Relaxed point defects in Al7BN8 (Cm)

Each is one defect in a periodic cell, named by the atoms that it adds and removes. Nearby atoms may have rearranged, and its site needn't be the most stable one. Unless it was free, the lattice is the bulk crystal's, which may come from another functional.

One interstitial N atom (Al42B6N49, charge -3), loosely relaxed in r2SCAN:
97
Lattice="9.7652 0 0.0056 4.8826 -9.1364 0.0028 -0.0178 0 -10.5572" pbc="T T T"
N 12.876 -6.088 -10.539
N 3.087 -0.033 -10.546
Al 7.403 -4.63 -9.773
Al 7.362 -1.554 -9.759
Al 2.522 -4.584 -9.667
N 5.507 -4.559 -9.696
N 10.436 -4.589 -9.685
Al 2.465 -1.523 -9.667
N 5.481 -1.532 -9.694
N 5.48 -7.66 -9.647
Al 7.362 -7.672 -9.642
N 10.346 -7.574 -9.639
Al 12.232 -7.559 -9.631
N 10.348 -1.518 -9.642
N 8.064 -4.867 -8.107
Al 4.963 -7.609 -7.872
Al 9.81 -7.606 -7.866
Al 4.997 -4.57 -7.908
Al 9.847 -4.612 -7.911
N 7.863 -1.584 -7.898
Al 9.811 -1.574 -7.855
Al 4.892 -1.466 -7.933
N 7.898 -7.838 -7.79
N 12.818 -7.475 -7.798
N 3.07 -4.69 -7.818
N 3.002 -1.425 -7.824
N 5.655 -2.968 -7.116
N 10.422 -9.131 -7.025
Al 12.265 -9.101 -6.981
N 5.565 -6.086 -7.023
Al 7.417 -6.137 -7.024
N 10.645 -6.115 -7.03
B 12.252 -6.109 -6.991
Al 2.469 -3.071 -6.977
N 10.384 -3.086 -6.984
B 7.171 -2.671 -7.003
N 0.806 -0.015 -7.043
B 2.461 -0.021 -7.022
N 7.757 -3.001 -5.749
N 12.802 -6.109 -5.414
N 3.019 -0.003 -5.429
Al 4.929 -6.078 -5.293
N 8.043 -6.061 -5.277
Al 9.926 -6.087 -5.283
N 3.184 -3.049 -5.283
Al 5.067 -3.039 -5.287
Al 0.149 -0.005 -5.278
Al 4.913 -0.013 -5.287
N 8.03 -0.03 -5.257
Al 9.637 -3.046 -5.176
Al 12.277 -7.658 -4.363
N 5.512 -7.585 -4.382
Al 7.399 -7.574 -4.385
N 10.394 -7.644 -4.379
N 5.549 -4.579 -4.389
N 10.471 -4.591 -4.412
Al 2.538 -4.542 -4.382
Al 2.531 -1.558 -4.384
N 5.55 -1.504 -4.376
N 10.465 -1.502 -4.409
Al 7.472 -4.49 -4.313
Al 7.481 -1.594 -4.275
N 8.529 -3.054 -3.515
Al 9.691 -4.487 -2.681
Al 9.691 -1.625 -2.675
Al 4.928 -7.678 -2.599
N 7.908 -7.619 -2.563
Al 9.808 -7.562 -2.6
Al 5.038 -4.591 -2.596
Al 5.029 -1.513 -2.591
N 12.787 -7.642 -2.531
N 3.104 -4.432 -2.542
N 3.096 -1.679 -2.541
N 7.806 -5.004 -2.43
N 7.808 -1.109 -2.395
Al 7.486 -3.065 -1.897
N 10.403 -6.032 -1.763
B 2.487 -3.052 -1.766
N 5.61 -3.051 -1.763
N 10.666 -3.05 -1.753
N 0.63 -0.075 -1.759
N 10.534 -9.057 -1.726
B 12.183 -9.03 -1.703
N 5.652 -6.183 -1.739
B 7.318 -6.224 -1.722
Al 12.245 -6.026 -1.725
Al 2.475 -0.08 -1.74
N 7.856 -6.211 -0.176
N 12.739 -9.072 -0.075
Al 4.926 -3.05 -0.059
N 8.043 -3.072 -0.071
N 3.038 -3.045 -0.126
Al 9.859 -9.11 -0.002
Al 4.998 -6.123 -0.005
Al 9.754 -6.075 -0.039
Al 9.927 -3.064 -0.032
Al 9.751 -0.019 -0.032

One interstitial N atom (Al42B6N49, charge -1), loosely relaxed in r2SCAN:
97
Lattice="9.7652 0 0.0056 4.8826 -9.1364 0.0028 -0.0178 0 -10.5572" pbc="T T T"
N 8.034 -9.113 -10.491
Al 9.92 -9.112 -10.512
Al 5.014 -6.06 -10.54
Al 9.76 -6.116 -10.541
N 12.916 -6.052 -10.528
Al 9.893 -3.051 -10.502
Al 4.87 -3.035 -10.534
N 8.019 -3.038 -10.518
Al 0.005 -0.007 -10.542
N 5.45 -7.613 -9.686
N 10.525 -7.583 -9.681
Al 7.353 -7.603 -9.639
Al 12.389 -7.577 -9.631
Al 2.486 -4.6 -9.618
N 10.359 -4.61 -9.606
N 5.512 -4.526 -9.625
Al 7.392 -4.539 -9.63
Al 2.494 -1.469 -9.588
N 5.487 -1.536 -9.62
Al 7.366 -1.549 -9.632
N 10.375 -1.502 -9.595
N 8.307 -7.105 -8.096
Al 10.067 -7.538 -7.898
Al 5.223 -7.662 -7.807
N 12.872 -7.483 -7.761
N 3.061 -4.7 -7.786
Al 4.959 -4.559 -7.849
Al 9.822 -4.581 -7.823
N 7.904 -4.325 -7.766
N 7.884 -1.634 -7.789
Al 9.778 -1.606 -7.827
N 3.037 -1.486 -7.752
Al 4.944 -1.495 -7.836
N 7.207 -8.058 -7.705
N 10.425 -9.1 -6.994
Al 12.301 -9.114 -6.958
N 10.692 -6.053 -6.974
B 12.289 -6.082 -6.974
N 5.553 -6.027 -6.963
Al 7.394 -5.979 -6.978
N 10.42 -3.09 -6.96
N 5.696 -3.017 -6.997
B 7.329 -3.013 -7.011
Al 2.495 -3.096 -6.95
N 0.691 -0.196 -6.888
B 2.324 -0.178 -6.899
N 7.867 -3.032 -5.366
Al 4.898 -6.092 -5.261
N 8.033 -6.094 -5.253
Al 9.915 -6.099 -5.253
N 12.78 -6.095 -5.347
N 2.975 -0.059 -5.343
Al 4.872 0 -5.277
N 3.133 -3.065 -5.221
Al 9.764 -3.053 -5.244
Al 5.01 -3.049 -5.244
Al 0.077 -0.042 -5.178
N 7.982 -0.008 -5.205
Al 7.383 -7.602 -4.378
Al 7.391 -4.597 -4.356
N 5.502 -7.604 -4.345
N 10.382 -7.643 -4.343
Al 12.263 -7.642 -4.334
Al 2.503 -4.551 -4.338
N 5.512 -4.589 -4.338
N 10.388 -4.556 -4.331
Al 2.493 -1.584 -4.314
N 10.377 -1.579 -4.288
N 5.486 -1.5 -4.34
Al 7.363 -1.501 -4.335
Al 4.977 -7.622 -2.559
Al 9.843 -7.602 -2.569
Al 4.964 -4.55 -2.568
Al 9.847 -4.58 -2.559
Al 4.962 -1.532 -2.558
N 12.82 -7.739 -2.493
N 7.931 -7.498 -2.527
N 7.934 -4.677 -2.524
N 3.049 -4.44 -2.498
N 3.049 -1.659 -2.477
Al 9.844 -1.524 -2.529
N 7.927 -1.398 -2.495
Al 7.409 -9.131 -1.67
N 5.719 -6.076 -1.743
B 7.357 -6.068 -1.714
N 10.438 -6.092 -1.708
Al 12.277 -6.09 -1.678
N 10.6 -3.054 -1.696
B 2.468 -3.042 -1.68
N 5.553 -3.042 -1.695
Al 7.394 -3.047 -1.683
N 0.685 -0.004 -1.701
N 5.719 0 -1.727
B 7.357 -0.006 -1.696
N 7.87 -6.072 -0.186
N 2.986 -3.036 -0.087
N 7.903 -0.021 -0.119

One interstitial N atom (Al42B6N49, charge +1), loosely relaxed in r2SCAN:
97
Lattice="9.7652 0 0.0056 4.8826 -9.1364 0.0028 -0.0178 0 -10.5572" pbc="T T T"
Al 4.877 -9.123 -10.545
N 8.038 -9.114 -10.539
Al 9.911 -9.115 -10.529
N 12.903 -6.061 -10.525
Al 5.001 -6.05 -10.54
Al 4.87 -3.025 -10.542
N 8.026 -3.017 -10.522
Al 9.903 -3.023 -10.515
Al 7.34 -7.589 -9.777
Al 12.308 -7.571 -9.665
Al 7.381 -4.509 -9.656
N 5.474 -7.6 -9.636
N 10.421 -7.559 -9.644
Al 2.495 -4.586 -9.632
N 10.376 -4.579 -9.612
N 5.503 -4.52 -9.622
Al 2.497 -1.464 -9.622
N 5.487 -1.526 -9.619
Al 7.368 -1.536 -9.638
N 10.382 -1.471 -9.601
N 8.13 -7.271 -8.011
N 7.502 -8.418 -7.928
Al 4.967 -4.569 -7.852
Al 4.941 -7.609 -7.847
Al 10.128 -7.521 -7.845
N 12.788 -7.505 -7.789
N 3.061 -4.72 -7.774
Al 9.845 -4.521 -7.843
N 7.934 -4.351 -7.798
N 7.898 -1.63 -7.783
Al 9.805 -1.557 -7.844
Al 4.971 -1.518 -7.84
N 3.052 -1.523 -7.749
N 10.402 -9.104 -6.989
N 5.577 -6.098 -6.99
N 10.645 -6.007 -6.959
N 5.715 -3.036 -6.994
B 7.343 -3 -6.988
N 10.429 -3.036 -6.962
Al 7.387 -0.006 -6.952
B 12.257 -6.024 -6.941
Al 7.387 -5.865 -6.908
Al 2.498 -3.121 -6.936
N 0.764 -0.056 -6.944
B 2.402 -0.275 -6.832
N 12.772 -6.08 -5.376
N 7.869 -3.03 -5.384
N 2.975 -0.047 -5.366
Al 9.766 -9.131 -5.257
Al 4.9 -6.088 -5.257
N 12.885 -9.129 -5.224
N 8.031 -6.072 -5.232
Al 9.909 -6.068 -5.22
N 3.142 -3.056 -5.224
Al 5.018 -3.042 -5.236
Al 9.767 -3.034 -5.245
Al 0.097 -0.001 -5.186
Al 7.38 -7.58 -4.357
N 10.38 -7.629 -4.351
N 5.506 -7.584 -4.341
Al 12.263 -7.633 -4.341
N 5.514 -4.588 -4.346
Al 7.39 -4.572 -4.327
Al 2.509 -4.535 -4.328
N 10.394 -4.527 -4.329
Al 2.495 -1.588 -4.312
N 5.497 -1.49 -4.345
Al 7.375 -1.486 -4.339
N 10.382 -1.546 -4.316
Al 4.972 -7.605 -2.558
Al 9.849 -7.588 -2.568
Al 9.853 -4.559 -2.555
Al 4.967 -4.539 -2.566
Al 4.97 -1.522 -2.56
N 12.819 -7.725 -2.504
N 7.936 -7.484 -2.528
N 7.936 -4.664 -2.514
N 3.055 -4.431 -2.498
N 3.054 -1.652 -2.494
Al 9.845 -1.499 -2.541
N 7.931 -1.378 -2.505
N 5.564 -9.119 -1.697
Al 7.406 -9.133 -1.707
N 10.608 -9.12 -1.728
B 12.235 -9.125 -1.714
N 5.722 -6.066 -1.733
N 10.442 -6.077 -1.709
Al 12.28 -6.076 -1.689
B 7.357 -6.047 -1.724
B 2.47 -3.032 -1.695
N 5.558 -3.03 -1.698
Al 7.398 -3.023 -1.686
N 10.606 -3.029 -1.709
N 7.877 -6.046 -0.181
N 12.768 -9.129 -0.112
N 2.991 -3.028 -0.095
Al 9.781 -6.067 -0.001

One interstitial N atom (Al42B6N49, charge +3), loosely relaxed in r2SCAN:
97
Lattice="9.7652 0 0.0056 4.8826 -9.1364 0.0028 -0.0178 0 -10.5572" pbc="T T T"
N 12.868 -6.109 -10.548
Al 9.884 -3.067 -10.525
N 3.101 -0.004 -10.541
Al 4.973 0 -10.536
Al 7.213 -4.599 -10.098
Al 2.563 -4.516 -9.849
Al 7.327 -7.667 -9.675
N 5.443 -4.547 -9.683
Al 2.447 -1.483 -9.667
N 5.446 -7.647 -9.629
N 10.341 -7.591 -9.617
Al 12.21 -7.581 -9.643
N 10.436 -4.617 -9.649
N 5.457 -1.553 -9.627
Al 7.326 -1.571 -9.638
N 10.325 -1.513 -9.617
N 7.988 -4.732 -8.311
N 3.002 -4.318 -8.022
Al 9.791 -7.662 -7.866
Al 4.895 -7.619 -7.874
Al 10.837 -4.641 -7.856
Al 4.883 -4.511 -7.902
Al 4.896 -1.463 -7.879
N 7.888 -7.776 -7.827
Al 9.818 -1.555 -7.844
N 3.002 -1.29 -7.81
N 12.764 -7.525 -7.732
N 7.861 -1.668 -7.725
N 8.477 -4.615 -7.297
N 5.662 -9.127 -7.011
N 5.466 -6.053 -7.021
N 10.449 -3.058 -6.986
N 5.694 -2.98 -6.979
Al 2.545 -2.853 -6.964
B 2.421 -0.024 -7.021
N 5.51 -0.003 -6.975
N 10.659 -6.236 -6.928
Al 7.337 -0.015 -6.932
Al 7.185 -6.503 -6.784
B 12.123 -6.555 -6.722
B 7.134 -2.6 -6.734
N 7.823 -9.128 -5.406
N 12.709 -6.169 -5.371
N 7.798 -2.982 -5.401
Al 4.831 -6.098 -5.257
N 3.109 -3.04 -5.251
Al 9.742 -3.037 -5.283
Al 4.839 -0.003 -5.257
N 7.963 -6.117 -5.224
Al 9.844 -6.111 -5.209
Al 4.962 -3.038 -5.203
Al 0.096 -0.004 -5.247
N 7.983 -0.001 -5.226
N 5.472 -7.589 -4.361
N 5.452 -4.602 -4.369
Al 7.318 -4.596 -4.356
Al 2.446 -4.535 -4.374
N 10.327 -4.545 -4.38
N 10.343 -1.552 -4.358
Al 2.455 -1.547 -4.358
N 10.34 -7.651 -4.328
Al 12.214 -7.694 -4.277
Al 7.344 -7.631 -4.292
N 5.472 -1.491 -4.339
Al 7.34 -1.442 -4.287
Al 4.928 -7.638 -2.569
Al 4.926 -4.564 -2.582
Al 9.817 -4.575 -2.582
Al 4.919 -1.526 -2.569
Al 9.826 -1.51 -2.568
N 12.782 -7.761 -2.483
Al 9.813 -7.612 -2.55
N 7.898 -7.503 -2.511
N 7.899 -4.68 -2.542
N 3.013 -4.456 -2.55
N 3.007 -1.641 -2.549
N 7.912 -1.368 -2.496
B 7.32 -6.155 -1.764
B 2.435 -3.007 -1.762
Al 7.378 -3.006 -1.757
B 12.194 -9.134 -1.685
N 5.693 -6.1 -1.745
N 10.406 -6.088 -1.722
Al 12.241 -6.101 -1.721
N 5.54 -3.048 -1.733
N 10.564 -3.045 -1.741
N 0.64 -0.003 -1.707
Al 2.474 -0.018 -1.7
N 5.688 -0.004 -1.721
N 7.867 -6.163 -0.205
N 2.977 -2.977 -0.231
N 7.835 -0.012 -0.077
Al 4.964 -6.138 -0.006
Al 9.779 -6.099 -0.001
Al 4.853 -3.002 -0.039
N 8.012 -3.047 0.004
Al 9.731 -0.018 0.006

One interstitial N atom (Al42B6N49, charge -2, atomic moments summing to 0.8 μB), loosely relaxed in r2SCAN:
97
Lattice="9.7652 0 0.0056 4.8826 -9.1364 0.0028 -0.0178 0 -10.5572" pbc="T T T"
Al 5.061 -6.094 -10.552
Al 4.903 -9.131 -10.537
N 8.027 -9.111 -10.517
N 12.935 -6.093 -10.513
Al 4.895 -3.064 -10.534
N 8.017 -3.082 -10.508
Al 9.896 -3.056 -10.511
Al 5.026 -0.009 -10.522
Al 9.656 -6.123 -10.436
N 5.53 -7.634 -9.626
Al 7.44 -7.551 -9.605
N 10.457 -7.646 -9.642
Al 12.296 -7.592 -9.623
Al 2.506 -4.612 -9.617
N 5.523 -4.558 -9.624
Al 7.428 -4.637 -9.575
N 10.411 -4.576 -9.626
N 5.496 -1.56 -9.62
Al 7.382 -1.571 -9.622
Al 2.5 -1.48 -9.628
N 10.381 -1.499 -9.619
N 8.495 -6.151 -8.667
Al 9.758 -7.551 -7.89
Al 9.724 -4.643 -7.863
Al 5.011 -7.618 -7.841
N 12.853 -7.473 -7.773
N 3.08 -4.707 -7.778
Al 5.008 -4.554 -7.838
N 7.906 -1.557 -7.783
Al 9.815 -1.567 -7.837
N 3.018 -1.471 -7.783
Al 4.929 -1.472 -7.84
N 7.856 -7.987 -7.694
N 7.82 -4.174 -7.667
Al 7.451 -6.047 -7.091
N 10.411 -9.087 -6.987
Al 12.251 -9.078 -6.965
N 5.589 -6.088 -6.999
N 10.663 -6.093 -6.974
B 12.245 -6.089 -6.984
Al 2.48 -3.099 -6.971
N 10.403 -3.094 -6.988
N 5.659 -2.971 -6.979
B 7.312 -2.934 -6.97
N 0.794 -0.059 -6.983
B 2.423 -0.101 -6.965
N 12.784 -6.089 -5.353
N 2.977 -0.054 -5.357
Al 9.758 -9.125 -5.272
Al 4.909 -6.089 -5.29
N 8.038 -6.085 -5.309
Al 9.917 -6.091 -5.255
Al 9.753 -3.051 -5.268
N 7.858 -2.978 -5.345
N 12.885 -9.123 -5.223
N 3.115 -3.055 -5.23
Al 4.99 -3.022 -5.244
Al 0.11 -0.017 -5.245
N 5.504 -7.597 -4.372
Al 7.388 -7.591 -4.423
N 5.502 -4.579 -4.373
Al 7.387 -4.578 -4.42
N 10.387 -7.632 -4.333
Al 12.264 -7.631 -4.34
Al 2.497 -4.548 -4.346
N 10.386 -4.547 -4.332
Al 2.487 -1.57 -4.331
N 10.373 -1.556 -4.326
N 5.485 -1.483 -4.328
Al 7.368 -1.471 -4.325
Al 4.955 -7.628 -2.593
Al 9.838 -7.591 -2.554
N 7.924 -7.514 -2.599
N 7.921 -4.669 -2.596
Al 4.952 -4.555 -2.593
Al 9.835 -4.597 -2.552
Al 4.959 -1.534 -2.552
N 12.807 -7.743 -2.5
N 3.038 -4.445 -2.504
N 3.042 -1.656 -2.491
Al 9.844 -1.516 -2.549
N 7.928 -1.396 -2.487
N 5.674 -6.089 -1.8
B 7.33 -6.084 -1.811
N 5.559 -9.129 -1.711
Al 7.403 -9.111 -1.692
N 10.419 -6.094 -1.655
Al 12.262 -6.096 -1.657
N 5.554 -3.056 -1.707
Al 7.399 -3.074 -1.685
B 2.469 -3.047 -1.694
N 10.597 -3.047 -1.716
N 5.719 -0.005 -1.726
B 7.359 -0.011 -1.694
N 7.797 -6.092 -0.377
N 3.01 -3.046 -0.107
N 7.908 -0.019 -0.112

One interstitial N atom (Al42B6N49, atomic moments summing to 0.7 μB), loosely relaxed in r2SCAN:
97
Lattice="9.7652 0 0.0056 4.8826 -9.1364 0.0028 -0.0178 0 -10.5572" pbc="T T T"
N 8.039 -9.121 -10.529
Al 9.913 -9.121 -10.52
Al 5.008 -6.064 -10.535
Al 9.763 -6.097 -10.545
N 12.909 -6.065 -10.523
Al 4.871 -3.035 -10.534
N 8.024 -3.032 -10.515
Al 9.901 -3.038 -10.503
Al 0.002 -0.001 -10.541
Al 7.352 -7.606 -9.696
N 10.466 -7.579 -9.66
Al 12.332 -7.581 -9.651
N 5.463 -7.612 -9.645
Al 2.493 -4.598 -9.623
N 10.37 -4.597 -9.605
N 5.508 -4.532 -9.62
Al 7.388 -4.529 -9.639
Al 2.499 -1.469 -9.602
N 5.486 -1.537 -9.615
Al 7.367 -1.548 -9.629
N 10.379 -1.488 -9.593
N 8.23 -7.156 -7.986
N 7.481 -8.318 -7.919
Al 10.071 -7.521 -7.869
Al 5.001 -7.652 -7.832
N 12.821 -7.503 -7.776
N 3.068 -4.723 -7.775
Al 4.971 -4.586 -7.845
Al 9.843 -4.544 -7.83
N 7.928 -4.325 -7.779
N 7.891 -1.634 -7.779
Al 9.796 -1.575 -7.825
Al 4.948 -1.515 -7.835
N 3.035 -1.531 -7.747
N 10.404 -9.104 -6.995
Al 12.271 -9.135 -6.951
N 5.586 -6.108 -6.981
B 12.269 -6.054 -6.953
N 10.671 -6.029 -6.963
N 10.425 -3.061 -6.952
N 5.705 -3.04 -6.992
B 7.34 -3.003 -6.997
Al 7.404 -5.881 -6.924
Al 2.497 -3.122 -6.939
B 2.365 -0.242 -6.878
N 0.723 -0.109 -6.919
N 12.779 -6.091 -5.363
N 7.866 -3.032 -5.369
N 2.968 -0.047 -5.37
Al 9.756 -9.134 -5.268
Al 4.903 -6.102 -5.257
N 8.029 -6.072 -5.223
Al 9.91 -6.081 -5.233
N 3.137 -3.065 -5.218
Al 5.012 -3.049 -5.237
Al 9.764 -3.046 -5.237
Al 0.083 -0.025 -5.188
N 7.985 -0.001 -5.214
Al 7.38 -7.591 -4.366
N 5.503 -7.601 -4.338
N 10.377 -7.636 -4.348
Al 12.26 -7.639 -4.335
N 5.512 -4.595 -4.342
Al 7.389 -4.58 -4.325
Al 2.508 -4.548 -4.328
N 10.393 -4.543 -4.324
Al 2.493 -1.585 -4.318
N 10.379 -1.562 -4.302
N 5.488 -1.495 -4.343
Al 7.366 -1.494 -4.333
Al 4.972 -7.619 -2.555
Al 9.845 -7.599 -2.566
Al 4.965 -4.551 -2.564
Al 9.85 -4.571 -2.551
Al 4.964 -1.531 -2.558
N 12.818 -7.735 -2.497
N 7.932 -7.493 -2.527
N 7.935 -4.673 -2.506
N 3.052 -4.441 -2.494
N 3.05 -1.659 -2.49
Al 9.845 -1.515 -2.534
N 7.929 -1.392 -2.497
N 5.564 -9.133 -1.694
N 10.606 -9.132 -1.725
N 5.72 -6.078 -1.733
B 7.357 -6.065 -1.713
N 10.438 -6.088 -1.706
Al 12.277 -6.088 -1.68
B 2.469 -3.041 -1.686
N 5.554 -3.041 -1.695
Al 7.395 -3.036 -1.679
N 10.603 -3.044 -1.699
Al 2.524 0 -1.695
B 7.353 -0.001 -1.703
N 7.875 -6.068 -0.173
N 2.991 -3.037 -0.09
N 7.895 -0.012 -0.114

One interstitial N atom (Al42B6N49, charge +2, atomic moments summing to 0.7 μB), loosely relaxed in r2SCAN:
97
Lattice="9.7652 0 0.0056 4.8826 -9.1364 0.0028 -0.0178 0 -10.5572" pbc="T T T"
N 3.108 -0.014 -10.55
N 12.871 -6.112 -10.542
N 7.989 -3.058 -10.542
Al 9.873 -3.069 -10.524
Al 4.98 -0.006 -10.533
Al 9.72 -0.021 -10.549
Al 7.254 -4.617 -10
Al 2.552 -4.524 -9.838
Al 7.331 -7.679 -9.678
N 5.446 -4.555 -9.68
N 10.415 -4.624 -9.653
Al 2.46 -1.494 -9.665
N 5.45 -7.653 -9.628
N 10.342 -7.595 -9.614
Al 12.216 -7.584 -9.631
N 5.463 -1.559 -9.626
Al 7.338 -1.569 -9.633
N 10.341 -1.52 -9.621
N 7.915 -4.926 -8.212
N 2.971 -4.342 -8.016
Al 9.781 -7.675 -7.863
Al 4.916 -7.627 -7.859
Al 10.77 -4.647 -7.855
Al 4.863 -4.526 -7.9
Al 4.916 -1.491 -7.864
N 7.878 -7.817 -7.822
N 7.89 -1.62 -7.751
Al 9.82 -1.552 -7.847
N 3.008 -1.316 -7.808
N 12.768 -7.524 -7.726
N 7.979 -4.107 -7.346
N 5.481 -6.062 -7.031
N 10.407 -3.075 -6.974
N 5.698 -3.013 -6.989
Al 2.523 -2.874 -6.962
N 0.787 -0.007 -7.011
B 2.432 -0.021 -7.018
N 5.514 -0.013 -6.975
Al 7.277 -6.36 -6.922
N 10.646 -6.24 -6.932
Al 7.344 -0.029 -6.926
B 7.265 -2.763 -6.802
B 12.122 -6.547 -6.732
N 7.832 -9.132 -5.408
N 12.722 -6.164 -5.382
Al 4.859 -6.101 -5.274
N 7.972 -6.086 -5.278
N 3.12 -3.043 -5.255
Al 9.731 -3.036 -5.25
N 7.813 -2.942 -5.29
Al 4.842 -0.002 -5.259
N 12.869 -9.13 -5.214
Al 9.842 -6.101 -5.217
Al 4.989 -3.035 -5.22
Al 0.1 -0.007 -5.248
N 5.477 -7.59 -4.364
N 5.463 -4.603 -4.371
Al 7.337 -4.582 -4.357
N 10.347 -4.55 -4.367
Al 2.462 -4.539 -4.378
Al 2.473 -1.545 -4.36
Al 12.223 -7.683 -4.282
Al 7.35 -7.602 -4.349
N 10.346 -7.643 -4.334
N 5.464 -1.482 -4.335
N 10.363 -1.546 -4.348
Al 7.337 -1.436 -4.274
Al 4.936 -7.636 -2.578
Al 9.812 -7.614 -2.558
Al 4.934 -4.568 -2.587
Al 9.824 -4.582 -2.576
Al 4.922 -1.53 -2.568
Al 9.829 -1.51 -2.566
N 12.788 -7.757 -2.485
N 7.899 -7.505 -2.544
N 7.905 -4.695 -2.535
N 3.02 -4.459 -2.548
N 3.012 -1.646 -2.543
N 7.912 -1.364 -2.476
N 5.692 -6.103 -1.751
B 7.328 -6.148 -1.767
B 2.441 -3.013 -1.759
N 10.41 -6.097 -1.717
Al 12.247 -6.105 -1.717
N 5.543 -3.051 -1.736
Al 7.381 -3.02 -1.74
N 10.566 -3.047 -1.736
N 0.644 0 -1.707
Al 2.48 -0.011 -1.713
N 5.689 -0.005 -1.72
B 7.321 -0.01 -1.684
N 7.858 -6.168 -0.216
N 2.985 -2.99 -0.227
N 7.841 -0.01 -0.076
Al 4.976 -6.136 -0.006
Al 9.764 -6.109 -0.001
Al 4.868 -3.018 -0.036
